Relaxed structures: ZnAt2

In ZnAt2, every Zn atom was replaced by Mg, Cd or Hg. Each began in the structure of ZnAt2, and the atoms and the lattice relaxed within its symmetry.

ZnAt2 (I-42d), relaxed in PBEsol (our DFT code):
{"group": "I-42d", "cell": {"a": 6.299, "c": 11.757}, "sites": [["At", "8d", 0.2406, 0.75, 0.625], ["Zn", "4a", 0, 0, 0]]}

ZnAt2 (I-42d), relaxed in HISS (our DFT code):
{"group": "I-42d", "cell": {"a": 6.545, "c": 11.737}, "sites": [["At", "8d", 0.2436, 0.75, 0.125], ["Zn", "4a", 0, 0, 0]]}

ZnAt2 (I-42d), relaxed in LDA (CP2K) (doubtful: it relaxed to a cell whose proportions differ from the given one's by over 8%):
{"group": "I-42d", "cell": {"a": 6.186, "c": 11.739}, "sites": [["At", "8d", 0.2346, 0.75, 0.625], ["Zn", "4a", 0, 0, 0]]}

MgAt2 (I-42d), relaxed in PBEsol (our DFT code):
{"group": "I-42d", "cell": {"a": 6.52, "c": 12.164}, "sites": [["At", "8d", 0.2304, 0.75, 0.625], ["Mg", "4a", 0, 0, 0]]}

MgAt2 (I-42d), relaxed in r2SCAN (our DFT code):
{"group": "I-42d", "cell": {"a": 6.685, "c": 12.358}, "sites": [["At", "8d", 0.244, 0.75, 0.625], ["Mg", "4a", 0, 0, 0]]}

MgAt2 (I-42d), relaxed in HISS (our DFT code):
{"group": "I-42d", "cell": {"a": 6.761, "c": 12.191}, "sites": [["At", "8d", 0.2498, 0.75, 0.625], ["Mg", "4a", 0, 0, 0]]}

CdAt2 (I-42d), relaxed in PBEsol (our DFT code):
{"group": "I-42d", "cell": {"a": 6.425, "c": 12.469}, "sites": [["At", "8d", 0.218, 0.75, 0.625], ["Cd", "4a", 0, 0, 0]]}

CdAt2 (I-42d), relaxed in HISS (our DFT code):
{"group": "I-42d", "cell": {"a": 6.668, "c": 12.555}, "sites": [["At", "8d", 0.2356, 0.75, 0.625], ["Cd", "4a", 0, 0, 0]]}

HgAt2 (I-42d), relaxed in PBEsol (our DFT code) (doubtful: two programs disagree under PBEsol):
{"group": "I-42d", "cell": {"a": 6.34, "c": 12.632}, "sites": [["At", "8d", 0.2094, 0.75, 0.625], ["Hg", "4a", 0, 0, 0]]}

HgAt2 (I-42d), relaxed in r2SCAN (our DFT code) (doubtful: two programs disagree under PBEsol):
{"group": "I-42d", "cell": {"a": 6.567, "c": 12.765}, "sites": [["At", "8d", 0.2229, 0.75, 0.625], ["Hg", "4a", 0, 0, 0]]}

HgAt2 (I-42d), relaxed in HISS (our DFT code):
{"group": "I-42d", "cell": {"a": 6.572, "c": 12.678}, "sites": [["At", "8d", 0.2287, 0.75, 0.625], ["Hg", "4a", 0, 0, 0]]}

HgAt2 (I-42d), relaxed in LDA (CP2K):
{"group": "I-42d", "cell": {"a": 6.28, "c": 12.481}, "sites": [["At", "8d", 0.2029, 0.75, 0.625], ["Hg", "4a", 0, 0, 0]]}
